Relaxed structures: Fm-3m ThP(100) on Fm-3m ZrN(100)

5 cells of ThP(100) on 8 of ZrN(100), with [031] along [001]; the film is strained by −1.0% and −1.0% in the plane and +0.4% along its normal. The learned potential PET-MAD placed the film on the substrate, for up to three pairs of terminations. DFT then relaxed up to 6 Å on each side of the interface, with the rest of the substrate held and the rest of the film rigid, and the same atoms of each slab alone.

The interface (48 N, 20 P, 20 Th and 48 Zr atoms), relaxed in r2SCAN+rVV10:
136
Lattice="6.4773 6.4773 0 -6.4773 6.4773 0 0 0 38.4" pbc="T T F"
N -3.234 3.24 7.582
N 0.004 3.24 7.582
N -6.473 6.478 7.582
N -3.234 6.478 7.582
N 0.004 6.478 7.582
N 3.243 6.478 7.582
N -3.234 9.717 7.582
N 0.004 9.717 7.582
Zr -1.618 1.62 7.785
Zr 1.621 1.62 7.785
Zr -4.856 4.858 7.785
Zr -1.618 4.858 7.785
Zr 1.621 4.858 7.785
Zr 4.86 4.858 7.785
Zr -1.618 8.097 7.785
Zr 1.621 8.097 7.785
N -1.617 1.619 9.937
N -4.856 4.857 9.937
N -1.617 4.857 9.937
N 1.621 4.857 9.937
N -4.856 8.096 9.937
N -1.617 8.096 9.937
N 1.621 8.096 9.937
N -1.617 11.335 9.937
Zr -0.001 3.237 9.969
Zr 3.238 3.237 9.969
Zr -3.239 6.476 9.969
Zr 0 6.476 9.969
Zr 3.238 6.476 9.969
Zr 6.477 6.476 9.969
Zr -0.001 9.715 9.969
Zr 3.238 9.715 9.969
N 0 0 12.246
Zr -1.619 1.619 12.246
Zr 1.619 1.619 12.246
N -3.239 3.239 12.246
N 0 3.239 12.246
N 3.239 3.239 12.246
Zr -4.858 4.858 12.246
Zr -1.619 4.858 12.246
Zr 1.619 4.858 12.246
Zr 4.858 4.858 12.246
N -3.239 6.477 12.246
N 0 6.477 12.246
N 3.239 6.477 12.246
Zr -1.619 8.097 12.246
Zr 1.619 8.097 12.246
N 0 9.716 12.246
Zr 0 0 14.536
N -1.619 1.619 14.536
N 1.619 1.619 14.536
Zr -3.239 3.239 14.536
Zr 0 3.239 14.536
Zr 3.239 3.239 14.536
N -4.858 4.858 14.536
N -1.619 4.858 14.536
N 1.619 4.858 14.536
N 4.858 4.858 14.536
Zr -3.239 6.477 14.536
Zr 0 6.477 14.536
Zr 3.239 6.477 14.536
N -1.619 8.097 14.536
N 1.619 8.097 14.536
Zr 0 9.716 14.536
N 0 3.254 16.845
Zr -1.655 4.913 16.762
Zr 1.669 4.888 16.817
Zr 4.894 8.04 16.764
Zr -4.82 8.112 16.817
Zr 1.571 8.068 16.817
N 3.238 9.701 16.845
Zr 1.579 11.32 16.817
N 3.231 3.264 16.942
N -6.456 6.478 16.904
N -3.26 6.476 16.903
N -0.02 6.476 16.892
N 3.258 6.479 16.893
Zr -1.653 8.133 16.884
N 0.006 9.69 16.942
Zr -1.587 11.3 16.886
N -1.562 1.644 18.96
Zr -0.043 3.31 18.984
N -1.675 4.835 18.956
Zr 3.283 9.646 18.984
N 1.579 1.714 19.081
N 1.605 4.937 19.082
Zr -0.097 6.43 19.118
Zr 3.333 6.527 19.123
N 1.632 8.021 19.079
N 1.659 11.238 19.082
Zr -3.31 6.426 19.151
Zr -6.406 6.526 19.155
N -1.691 8.079 19.225
N -1.55 11.352 19.227
Zr 3.186 3.307 19.327
Zr 0.051 9.646 19.326
P -0.907 5.138 21.888
P -4.868 6.471 21.853
P 4.122 7.798 21.889
P 2.862 3.778 22.006
Th -2.125 7.768 21.984
P 0.36 9.156 22.005
Th -1.13 11.649 21.982
Th 1.61 6.462 22.052
Th 0.315 2.485 22.151
Th -3.578 3.977 22.15
P 0.309 2.591 24.944
P -3.567 3.869 24.944
Th 2.914 3.871 24.916
Th -0.974 5.184 24.888
Th -4.868 6.469 24.889
P 1.61 6.47 24.904
P -2.283 7.76 24.908
Th 4.193 7.753 24.889
Th 0.305 9.067 24.916
P -0.975 11.655 24.908
Th 0.315 2.582 27.829
Th -3.571 3.877 27.829
P 2.905 3.876 27.839
P -0.982 5.171 27.839
P -4.868 6.467 27.839
Th 1.61 6.468 27.829
Th -2.276 7.764 27.829
P 4.2 7.762 27.839
P 0.314 9.058 27.839
Th -0.981 11.65 27.829
Th 2.907 3.871 30.632
Th -0.98 5.166 30.632
Th -4.866 6.462 30.632
Th 4.202 7.757 30.632
Th 0.316 9.053 30.632
P 0.316 2.575 30.834
P -3.571 3.87 30.834
P 1.611 6.461 30.834
P -2.275 7.756 30.834
P -0.98 11.643 30.834

The strained slab of Fm-3m ThP(100) alone (20 P and 20 Th atoms), relaxed in r2SCAN+rVV10:
40
Lattice="6.4773 6.4773 0 -6.4773 6.4773 0 0 0 22.4" pbc="T T F"
P 2.906 3.877 6.711
P -0.98 5.172 6.711
P -4.867 6.468 6.711
P 4.201 7.763 6.711
P 0.315 9.059 6.711
Th 0.315 2.581 6.93
Th -3.572 3.877 6.93
Th 1.61 6.468 6.93
Th -2.276 7.763 6.93
Th -0.981 11.65 6.93
P 0.313 2.584 9.739
P -3.573 3.879 9.739
Th 2.904 3.879 9.74
Th -0.982 5.175 9.74
Th -4.869 6.47 9.74
P 1.609 6.47 9.739
P -2.278 7.766 9.739
Th 4.199 7.766 9.74
Th 0.313 9.061 9.74
P -0.982 11.652 9.739
Th 0.312 2.586 12.651
Th -3.575 3.881 12.651
P 2.902 3.879 12.662
P -0.985 5.175 12.662
P -4.871 6.47 12.662
Th 1.607 6.472 12.651
Th -2.279 7.767 12.651
P 4.197 7.766 12.662
P 0.311 9.061 12.662
Th -0.984 11.654 12.651
Th 2.904 3.874 15.455
Th -0.983 5.17 15.455
Th -4.869 6.465 15.455
Th 4.199 7.761 15.455
Th 0.313 9.056 15.455
P 0.313 2.578 15.657
P -3.574 3.873 15.657
P 1.608 6.464 15.657
P -2.278 7.76 15.657
P -0.983 11.646 15.657
